Relaxed surfaces of Hf2C2ZrN (P63/mmc)

Miller indices refer to the conventional cell with roughly a = 3.2 Å, c = 32.6 Å. A slab's termination, or an adsorbate's site, needn't be the most stable one. Unless it was free, the lattice is the bulk crystal's, which may come from another functional.

A (0001) slab (16 C, 16 Hf, 8 N and 8 Zr atoms), relaxed in r2SCAN:
48
Lattice="3.2622 0 0 0 5.6504 0 0 0 47.2132" pbc="T T F"
Hf 0 5.432 7.763
N 1.631 0.754 8.729
N 0 3.887 8.945
Zr 0 1.923 10.126
Zr 1.631 4.693 10.298
C 0 0.038 11.526
C 1.631 2.811 11.476
Hf 1.631 0.959 12.882
Hf 0 3.766 12.904
C 0 1.899 14.206
C 1.631 4.72 14.208
Hf 0 0.012 15.546
Hf 1.631 2.838 15.555
C 1.631 0.958 16.904
C 0 3.781 16.903
Hf 0 1.897 18.217
Hf 1.631 4.725 18.218
C 0 0.015 19.596
C 1.631 2.842 19.599
Zr 1.631 0.958 20.921
Zr 0 3.783 20.919
N 0 1.9 22.258
N 1.631 4.724 22.258
Hf 0 0.017 23.607
Hf 1.631 2.842 23.606
N 0 1.899 24.955
N 1.631 4.725 24.955
Zr 1.631 0.958 26.295
Zr 0 3.783 26.293
C 0 0.017 27.614
C 1.631 2.841 27.617
Hf 0 1.9 28.995
Hf 1.631 4.723 28.996
C 1.631 0.956 30.31
C 0 3.783 30.31
Hf 0 0.013 31.659
Hf 1.631 2.838 31.667
C 0 1.895 33.005
C 1.631 4.724 33.007
Hf 1.631 0.94 34.309
Hf 0 3.784 34.331
C 1.631 2.863 35.687
C 0 5.636 35.737
Zr 0 1.868 36.915
Zr 1.631 4.749 37.087
N 1.631 1.062 38.268
N 0 3.579 38.484
Hf 1.631 2.607 39.45

A (0001) slab with CO added as an adsorbate (33 C, 32 Hf, 16 N, 1 O and 16 Zr atoms), relaxed in r2SCAN with the first 50 atoms held:
98
Lattice="3.2622 5.6504 0 -3.2622 5.6504 0 0 0 47.2132" pbc="T T F"
Hf 0 5.432 6.513
Hf 0 11.082 6.513
N -1.631 6.404 7.479
N 1.631 6.404 7.479
N 0 3.887 7.695
N 0 9.538 7.695
Zr 0 1.923 8.876
Zr 0 7.574 8.876
Zr -1.631 4.693 9.048
Zr 1.631 4.693 9.048
C -1.631 8.461 10.226
C 1.631 8.461 10.226
C 0 0.038 10.276
C 0 5.688 10.276
Hf -1.631 6.609 11.632
Hf 1.631 6.609 11.632
Hf 0 3.766 11.654
Hf 0 9.416 11.654
C 0 1.899 12.956
C -1.631 4.72 12.958
C 1.631 4.72 12.958
C 0 7.55 12.956
Hf 0 0.012 14.296
Hf -1.631 2.838 14.305
Hf 1.631 2.838 14.305
Hf 0 5.663 14.296
C 0 3.781 15.653
C -1.631 6.608 15.654
C 1.631 6.608 15.654
C 0 9.431 15.653
Hf 0 1.897 16.967
Hf -1.631 4.725 16.968
Hf 1.631 4.725 16.968
Hf 0 7.548 16.967
C 0 0.015 18.346
C -1.631 2.842 18.349
C 1.631 2.842 18.349
C 0 5.666 18.346
Zr 0 3.783 19.669
Zr -1.631 6.608 19.671
Zr 1.631 6.608 19.671
Zr 0 9.433 19.669
N 0 1.9 21.008
N -1.631 4.724 21.008
N 1.631 4.724 21.008
N 0 7.55 21.008
Hf 0 0.017 22.357
Hf -1.631 2.842 22.356
Hf 1.631 2.842 22.356
Hf 0 5.667 22.357
N 0.001 1.9 23.706
N -1.63 4.725 23.705
N 1.632 4.725 23.705
N 0.001 7.551 23.706
Zr 0.001 3.782 25.043
Zr -1.63 6.608 25.043
Zr 1.632 6.608 25.043
Zr 0.001 9.433 25.042
C 0.002 0.016 26.366
C -1.629 2.84 26.367
C 1.633 2.841 26.367
C 0.002 5.667 26.365
Hf 0.002 1.899 27.745
Hf -1.629 4.724 27.744
Hf 1.633 4.723 27.744
Hf 0.002 7.55 27.745
C 0.002 3.783 29.061
C -1.629 6.607 29.06
C 1.634 6.608 29.06
C 0.002 9.433 29.062
Hf 0.003 0.014 30.409
Hf -1.629 2.841 30.415
Hf 1.634 2.841 30.415
Hf 0.002 5.664 30.408
C 0.002 1.894 31.758
C -1.627 4.727 31.758
C 1.632 4.726 31.758
C 0.003 7.545 31.758
Hf 0.003 3.789 33.08
Hf -1.625 6.597 33.058
Hf 1.632 6.599 33.054
Hf 0.002 9.435 33.091
C -1.635 2.865 34.438
C 1.639 2.865 34.435
C 0.004 5.638 34.496
C 0.005 11.279 34.483
Zr 0.005 1.859 35.647
Zr 0.008 7.529 35.705
Zr 1.619 4.761 35.839
Zr -1.621 4.753 35.861
N -1.648 6.717 37.002
N 1.647 6.701 36.991
N 0.006 3.618 37.129
N 0.041 9.216 37.3
Hf 1.736 8.242 38.224
Hf -1.716 8.291 38.203
C 0.133 2.11 39.735
O -0.972 1.855 40.236
